Relaxed structures from a DFT study of these cases:
- a Si dangling bond (backed by three Si) with P in place of the Si near the interface of HfO2 on Si(001)
- a Si dangling bond (backed by three Si) near the interface of HfO2 on Si(001)

They can include metastable forms and reference structures, such as a clean host or a free molecule. Learned potentials proposed many of the starting structures, and made any amorphous part.

A periodic cell (H3Hf39O90PSi103, charge +2), relaxed in r2SCAN:
236
Lattice="10.8885 0 0 0 10.8885 0 -0.3885 -0.5417 31.6355" pbc="T T T"
O 6.496 9.599 0
O 1.31 9.34 0.16
O 1.141 4.122 0.32
Si 7.631 8.396 0.389
Si 0.143 10.473 0.381
Si 5.38 10.756 0.438
Si 2.377 3.066 0.534
P 7.444 3.119 0.581
Si 10.805 5.162 0.646
Si 5.874 4.901 0.725
Si 2.379 8.212 0.665
Si 1.207 1.304 1.664
Si 9.316 9.487 1.694
Si 6.542 1.434 1.838
Si 9.177 3.996 1.877
Si 3.972 4.078 1.913
Si 1.11 6.736 1.946
Si 6.692 6.778 1.878
Si 3.918 9.511 1.856
Si 7.999 0.015 3.087
Si 10.663 2.598 3.096
Si 2.527 0.011 3.16
Si 2.574 5.441 3.24
Si 5.261 8.116 3.198
Si 10.614 8.155 3.19
Si 5.194 2.667 3.306
Si 8.023 5.469 3.296
Si 9.342 1.301 4.533
Si 1.156 4.011 4.475
Si 1.145 9.516 4.503
Si 6.646 9.522 4.484
Si 3.849 1.303 4.614
Si 6.611 4.065 4.579
Si 3.899 6.798 4.596
Si 9.372 6.802 4.634
Si 5.271 -0.049 5.905
Si 10.686 -0.04 5.917
Si 2.487 2.697 5.923
Si 7.989 2.687 5.906
Si 10.745 5.395 5.909
Si 2.503 8.165 5.908
Si 7.968 8.179 5.918
Si 5.246 5.424 5.951
Si 9.364 4.045 7.25
Si 1.153 1.325 7.269
Si 6.628 1.317 7.269
Si 3.877 4.045 7.281
Si 1.195 6.762 7.281
Si 6.626 6.798 7.266
Si 3.902 9.487 7.254
Si 9.338 9.496 7.293
Si 2.539 -0.028 8.611
Si 5.256 2.682 8.641
Si 10.701 2.699 8.643
Si 8.002 5.428 8.601
Si 5.244 8.133 8.639
Si 7.975 -0.03 8.671
Si 2.542 5.413 8.68
Si 10.699 8.123 8.65
Si 6.645 4.075 9.948
Si 3.88 1.314 9.988
Si 9.357 1.342 9.996
Si 1.176 4.033 10.021
Si 9.35 6.746 10.005
Si 3.929 6.765 10.017
Si 1.203 9.491 9.967
Si 6.596 9.481 10.007
Si 10.748 -0.014 11.336
Si 8.006 2.748 11.338
Si 5.217 -0.042 11.381
Si 2.538 2.668 11.398
Si 5.298 5.391 11.375
Si 10.712 5.404 11.407
Si 2.552 8.143 11.359
Si 7.939 8.084 11.364
Si 6.577 1.419 12.61
Si 9.358 9.479 12.579
Si 3.938 4.021 12.712
Si 1.242 6.755 12.712
Si 1.189 1.31 12.783
Si 9.357 4.051 12.781
Si 6.623 6.718 12.796
Si 3.874 9.475 12.773
Si 7.988 0.038 13.829
Si 10.69 8.14 13.972
Si 5.279 2.691 14.142
Si 2.645 5.405 14.105
Si 5.21 8.076 14.144
Si 2.536 -0.044 14.197
Si -0.138 2.715 14.167
Si 7.988 5.362 14.216
Si 6.658 9.593 15.139
Si 9.235 1.323 15.312
Si 9.458 6.76 15.405
Si 1.118 9.412 15.439
Si 3.96 1.3 15.535
Si 1.291 4.085 15.495
Si 6.593 4.02 15.613
Si 3.918 6.721 15.637
Si 8.093 8.345 16.464
Si 10.32 10.599 16.578
Si 0.333 5.864 16.74
Si 1.987 7.62 16.677
Si 5.543 -0.018 16.77
Si 7.682 2.296 16.815
Si 2.894 2.954 16.891
Si 5.133 5.202 17.12
O 9.163 9.483 17.186
O 6.63 1.106 17.313
O 6.944 7.645 17.315
O 4.01 4.018 17.523
O 4.982 9.887 17.948
O 10.58 0.413 18.031
H 8.376 2.835 18.006
H 2.188 8.043 18.078
O 2.317 2.282 18.243
O -0.012 5.395 18.232
O 5.715 5.75 18.538
Hf 5.968 7.987 19.076
Hf 9.229 10.227 19.335
O 7.726 8.964 19.391
Hf 1 1.394 19.492
O 1.669 10.285 19.543
O 3.906 7.88 19.582
Hf 3.67 9.996 19.726
O 10.574 2.832 19.787
O 8.577 6.134 19.838
O 8.088 0.9 19.879
O 4.349 1.051 19.927
O 5.994 3.011 20.027
Hf 10.114 4.849 19.999
Hf 3.972 3.158 20.277
O 10.122 8.732 20.308
O 2.499 4.542 20.499
Hf 6.843 4.937 20.478
O 5.502 9.7 20.607
O 8.519 3.77 20.697
O 10.488 0.37 20.794
Hf 6.258 0.864 20.787
O 6.526 7.111 20.76
O 2.109 1.965 21.077
O 4.83 5.045 21.083
Hf 3.341 6.604 21.159
Hf 8.397 7.844 21.183
Hf 9.212 1.995 21.41
Hf 0.863 9.569 21.492
O 0.363 5.278 21.553
O 1.533 7.64 21.588
O 2.957 10.061 21.641
O 7.642 9.897 21.871
O 7.305 1.927 22.192
O 4.087 2.852 22.28
Hf 1.664 3.811 22.307
O 4.427 7.666 22.336
O 9.151 6.346 22.411
O 6.917 4.933 22.517
O 5.247 0.434 22.646
O -0.213 2.823 22.565
Hf 3.203 0.848 22.776
Hf 5.709 9.103 22.771
O 3.048 5.427 22.948
O 10.196 8.737 22.852
Hf 0.172 6.767 23.014
O 7.435 7.969 23.246
O 1.09 -0.244 23.269
Hf 5.036 4.525 23.26
O 9.236 0.774 23.395
O 2.049 2.259 23.692
Hf 8.633 9.761 23.725
Hf 7.854 6.015 24.028
Hf 0.219 1.478 24.106
Hf 6.791 1.489 24.11
O 0.875 5.041 24.068
O 6.028 3.261 24.445
O 1.648 7.73 24.356
O 6.698 10.354 24.436
O 3.312 -0.264 24.509
O 5.742 6.004 24.521
O 9.944 6.663 24.841
O 4.984 8.596 24.763
Hf 2.631 5.993 24.966
O 3.686 4.241 25.105
O 8.564 4.428 25.212
Hf 1.672 9.574 25.287
O 5.129 1.337 25.58
O 0.265 2.863 25.55
O 8.896 9.626 25.709
O 0.741 0.399 25.807
O 8.012 1.517 25.766
Hf 10.529 4.806 25.775
O 7.664 7.051 25.85
Hf 4.802 10.278 25.912
Hf 5.686 7.257 26.11
Hf 4.395 2.991 26.426
O 3.669 6.84 26.504
O 1.424 5.656 26.558
Hf 9.42 7.777 26.58
Hf 7.802 3.304 26.837
O 0.373 8.7 26.757
O 3.076 9.497 26.806
O 5.941 4.206 26.911
O 6.251 9.207 27.055
Hf 8.032 -0.118 27.316
O 2.518 2.707 27.349
Hf 0.493 1.835 27.373
O 9.779 3.384 27.359
O 9.905 5.995 27.511
O 9.84 0.5 27.871
O 4.524 0.347 27.955
O 7.114 1.72 28.016
Hf 2.333 6.68 28.131
O 6.127 6.744 28.123
O 8.908 8.903 28.221
O 1.45 0.232 28.568
O 7.837 4.342 28.735
O 3.684 5.319 28.719
Hf -0.047 9.725 28.689
O 4.738 2.967 28.772
Hf 3.15 9.955 28.819
Hf 5.871 4.899 28.888
Hf 10.086 4.628 29.016
O 1.673 8.478 29.023
O 0.539 2.989 29.099
O 6.961 -0.422 29.199
Hf 2.514 3.641 29.155
O 1.2 5.38 29.195
Hf 6.395 8.5 29.165
Hf 5.673 1.196 29.295
O 4.424 8.492 29.284
O 7.485 7.372 30.506
O 10.194 10.242 30.511
O 4.45 0.015 30.671
O 2.761 2.452 30.75
O 5.399 4.818 30.825
O 9.744 5.117 30.913
H 2.649 6.986 31.156

A periodic cell (H3Hf39O90PSi103), relaxed in HSE06:
236
Lattice="10.8885 0 0 0 10.8885 0 -0.3885 -0.5417 31.6355" pbc="T T T"
O 6.489 9.583 0
O 1.319 9.332 0.176
O 1.149 4.107 0.333
Si 7.631 8.388 0.406
Si 0.158 10.468 0.398
Si 5.387 10.746 0.46
Si 2.385 3.057 0.56
P 7.439 3.113 0.611
Si 5.88 4.892 0.746
Si 10.819 5.149 0.665
Si 2.381 8.209 0.704
Si 1.216 1.295 1.686
Si 9.323 9.48 1.701
Si 6.548 1.42 1.863
Si 9.187 3.989 1.894
Si 3.98 4.071 1.931
Si 6.695 6.769 1.894
Si 3.925 9.507 1.884
Si 1.115 6.723 1.972
Si 8.011 0.003 3.1
Si 10.671 2.59 3.113
Si 2.535 0.004 3.184
Si 5.266 8.103 3.218
Si 10.617 8.145 3.204
Si 5.198 2.652 3.319
Si 2.586 5.433 3.26
Si 8.031 5.458 3.307
Si 1.162 4.007 4.495
Si 1.144 9.511 4.523
Si 6.651 9.516 4.5
Si 3.85 1.3 4.639
Si 9.343 1.298 4.551
Si 6.609 4.061 4.59
Si 3.898 6.796 4.622
Si 9.371 6.797 4.652
Si 5.277 -0.057 5.911
Si 10.689 -0.046 5.923
Si 2.491 2.69 5.937
Si 7.99 2.682 5.909
Si 10.75 5.39 5.915
Si 2.505 8.159 5.917
Si 7.971 8.169 5.928
Si 5.251 5.413 5.957
Si 1.147 1.324 7.285
Si 6.625 1.318 7.28
Si 3.875 4.046 7.3
Si 9.359 4.045 7.258
Si 1.19 6.762 7.298
Si 6.62 6.797 7.28
Si 3.898 9.489 7.267
Si 9.335 9.496 7.307
Si 2.539 -0.03 8.607
Si 5.256 2.677 8.64
Si 10.697 2.695 8.64
Si 8.003 5.425 8.596
Si 5.242 8.129 8.637
Si 10.696 8.12 8.648
Si 7.975 -0.034 8.666
Si 2.542 5.411 8.679
Si 3.873 1.313 9.995
Si 9.348 1.344 10.003
Si 1.165 4.037 10.024
Si 6.643 4.077 9.953
Si 9.341 6.748 10.01
Si 3.922 6.769 10.027
Si 1.199 9.494 9.971
Si 6.587 9.485 10.01
Si 10.745 -0.015 11.321
Si 8.002 2.747 11.326
Si 2.549 8.146 11.349
Si 7.931 8.081 11.343
Si 5.214 -0.042 11.367
Si 2.529 2.667 11.377
Si 5.294 5.389 11.36
Si 10.707 5.403 11.391
Si 6.57 1.423 12.608
Si 9.341 9.486 12.567
Si 3.924 4.023 12.703
Si 1.229 6.764 12.707
Si 1.181 1.315 12.775
Si 9.351 4.053 12.776
Si 6.613 6.722 12.788
Si 3.869 9.479 12.773
Si 7.976 0.038 13.788
Si 10.676 8.142 13.937
Si -0.137 2.719 14.147
Si 5.26 2.69 14.11
Si 2.634 5.405 14.069
Si 5.208 8.077 14.12
Si 2.53 -0.038 14.174
Si 7.985 5.367 14.186
Si 6.67 9.587 15.134
Si 9.233 1.309 15.279
Si 9.458 6.764 15.392
Si 1.106 9.41 15.408
Si 3.954 1.299 15.538
Si 1.302 4.087 15.49
Si 6.581 4.02 15.58
Si 3.912 6.71 15.608
Si 8.107 8.345 16.417
Si 10.319 10.594 16.546
Si 1.974 7.604 16.626
Si 5.541 -0.017 16.729
Si 7.671 2.288 16.749
Si 0.325 5.857 16.695
Si 2.904 2.957 16.864
Si 5.132 5.199 17.084
O 9.171 9.485 17.186
O 6.626 1.108 17.289
O 6.976 7.666 17.32
O 4.02 4.014 17.532
H 8.368 2.829 17.94
O 10.589 0.412 18.009
H 2.179 8.031 18.028
O 4.996 9.906 17.954
O 2.333 2.308 18.246
O -0.033 5.41 18.203
O 5.72 5.756 18.508
Hf 5.976 8.001 19.028
Hf 9.23 10.229 19.302
Hf 1.001 1.398 19.449
O 7.723 8.975 19.409
O 1.681 10.302 19.538
O 3.912 7.902 19.576
Hf 3.686 10.011 19.708
O 10.579 2.838 19.781
O 8.088 0.892 19.887
O 4.337 1.072 19.946
O 8.587 6.145 19.859
Hf 10.122 4.857 19.96
O 5.978 3.016 20.052
Hf 3.95 3.178 20.23
O 10.112 8.753 20.311
O 2.494 4.573 20.493
Hf 6.838 4.955 20.456
O 5.497 9.736 20.62
O 8.515 3.776 20.652
O 6.522 7.118 20.728
O 10.494 0.381 20.77
Hf 6.253 0.899 20.783
O 2.097 1.99 21.053
O 4.824 5.064 21.062
Hf 3.349 6.628 21.143
Hf 8.381 7.85 21.169
Hf 9.22 2.011 21.376
O 0.348 5.284 21.541
Hf 0.862 9.587 21.475
O 1.527 7.654 21.58
O 2.951 10.082 21.63
O 7.626 9.898 21.894
O 7.327 1.934 22.194
O 4.048 2.893 22.251
Hf 1.666 3.822 22.285
O 4.432 7.682 22.329
O 9.149 6.369 22.426
O 6.911 4.95 22.502
O 5.249 0.478 22.648
O -0.215 2.827 22.555
Hf 3.2 0.873 22.744
Hf 5.707 9.126 22.764
O 3.048 5.451 22.938
O 10.203 8.752 22.858
Hf 0.17 6.779 23.002
Hf 5.025 4.543 23.233
O 7.424 7.97 23.243
O 1.097 -0.229 23.26
O 9.246 0.768 23.402
O 2.045 2.269 23.673
Hf 8.629 9.762 23.718
Hf 7.852 6.019 24.026
Hf 0.221 1.49 24.089
Hf 6.785 1.497 24.105
O 0.879 5.059 24.064
O 5.979 3.251 24.412
O 1.649 7.743 24.352
O 6.687 10.365 24.429
O 3.328 -0.247 24.493
O 5.753 6 24.524
O 9.949 6.662 24.844
O 4.991 8.596 24.769
Hf 2.627 6.008 24.956
O 3.684 4.263 25.096
O 8.565 4.429 25.226
Hf 1.683 9.594 25.266
O 0.265 2.869 25.544
O 5.143 1.341 25.612
O 8.874 9.622 25.709
O 0.755 0.416 25.792
O 7.994 1.521 25.775
Hf 10.535 4.815 25.774
O 7.672 7.055 25.847
Hf 4.807 10.279 25.907
Hf 5.698 7.259 26.112
Hf 4.405 3.01 26.406
O 3.676 6.842 26.499
O 1.433 5.67 26.556
Hf 9.434 7.784 26.572
O 0.367 8.73 26.73
O 3.078 9.516 26.791
Hf 7.826 3.295 26.865
O 5.964 4.182 26.919
O 6.246 9.194 27.061
Hf 8.045 -0.127 27.328
O 2.539 2.706 27.348
Hf 0.511 1.837 27.361
O 9.806 3.397 27.362
O 9.921 6.003 27.514
O 9.858 0.503 27.863
O 4.549 0.322 27.972
O 7.154 1.707 28.052
Hf 2.363 6.669 28.132
O 6.131 6.73 28.13
O 8.935 8.912 28.215
O 1.465 0.23 28.557
O 7.854 4.337 28.74
O 3.707 5.294 28.71
Hf -0.034 9.73 28.689
O 4.759 2.947 28.779
Hf 3.157 9.952 28.81
Hf 5.882 4.879 28.905
Hf 10.118 4.633 29.023
O 1.676 8.47 28.991
O 0.56 2.987 29.087
O 6.969 -0.447 29.196
Hf 2.534 3.623 29.167
O 1.232 5.369 29.192
Hf 6.374 8.486 29.181
Hf 5.695 1.179 29.312
O 4.401 8.461 29.265
O 7.472 7.372 30.515
O 10.235 10.238 30.517
O 4.472 -0.004 30.676
O 2.757 2.446 30.765
O 5.419 4.791 30.835
O 9.782 5.103 30.916
H 2.652 6.99 31.191
